Relaxed structures: Sm on CdZnTe2(001)

The contact is strained to fit the semiconductor's face, in one or more orientations, and the learned potential PET-MAD chose the terminations. DFT then relaxed each cell, with the semiconductor's middle held.

A periodic cell with two interfaces (Cd12Sm30Te30Zn11), relaxed in r2SCAN:
83
Lattice="4.4678 4.4678 0 -8.9355 4.4678 0 3.8613 -0.3325 44.4042" pbc="T T T"
Te -6.702 4.468 0
Te -2.234 4.468 0
Te 2.234 4.468 0
Cd -2.234 2.234 1.724
Cd 2.234 2.234 1.724
Cd -2.234 6.702 1.724
Te 0 2.234 3.447
Te -4.468 6.702 3.447
Te 0 6.702 3.447
Zn -4.468 4.468 4.912
Zn 0 4.468 4.912
Zn 4.468 4.468 4.912
Te -6.702 4.468 6.376
Te -2.234 4.468 6.376
Te 2.234 4.468 6.376
Cd -2.13 2.301 8.001
Cd 2.325 2.178 8.085
Cd -2.431 6.702 8.142
Te 0.038 6.495 9.536
Te 0.014 2.102 9.904
Te -4.561 6.602 10.083
Sm 2.146 4.48 10.66
Zn -7.705 4.528 11.633
Sm -4.536 3.871 11.945
Te -1.713 5.404 12.586
Sm -0.733 2.453 12.958
Te 2.173 3.416 13.497
Sm -3.659 7.304 14.143
Sm 0.771 6.092 14.598
Te -5.457 4.287 14.991
Zn -1.934 4.445 15.223
Te -0.195 1.015 15.522
Sm 2.083 3.301 16.752
Sm -0.668 6.202 17.441
Sm -1.615 2.623 17.603
Sm -3.991 5.228 17.559
Sm 5.729 4.129 17.744
Sm 2.773 1.604 20.211
Sm 0.146 4.149 20.253
Sm 3.632 5.009 20.371
Sm -3.561 3.246 20.481
Sm -2.479 6.75 20.494
Sm 2.126 3.553 23.241
Sm 5.692 4.423 23.156
Sm -4.184 5.334 23.21
Sm -1.341 2.576 23.257
Sm -0.577 6.127 23.337
Sm 2.709 1.441 25.943
Sm -3.358 3.234 26.015
Sm -2.63 6.869 26.169
Sm 0.015 4.258 26.321
Sm 3.725 4.957 26.266
Te -0.466 6.869 28.644
Te 4.056 2.549 28.697
Te -0.6 2.415 28.9
Sm 1.796 0.329 29.229
Sm -2.738 4.726 29.295
Sm 1.735 4.622 29.638
Sm 3.857 2.035 31.876
Cd -0.177 5.923 31.965
Sm -0.261 2.499 32.077
Te 6.131 4.225 32.205
Te -3.035 4.111 32.28
Cd 2.245 4.518 32.827
Cd -2.76 6.369 34.246
Te -0.603 1.857 35.035
Te 3.574 1.928 35.116
Te -0.221 6.323 35.138
Zn -0.625 4.074 36.54
Zn -5.062 4.128 36.559
Zn 3.868 4.161 36.559
Te -2.84 4.135 38.028
Te 1.627 4.135 38.028
Te 6.095 4.135 38.028
Cd 1.627 1.901 39.752
Cd -2.84 6.369 39.752
Cd 1.627 6.369 39.752
Te -0.607 1.901 41.475
Te 3.861 1.901 41.475
Te -0.607 6.369 41.475
Zn -5.074 4.135 42.94
Zn -0.607 4.135 42.94
Zn 3.861 4.135 42.94
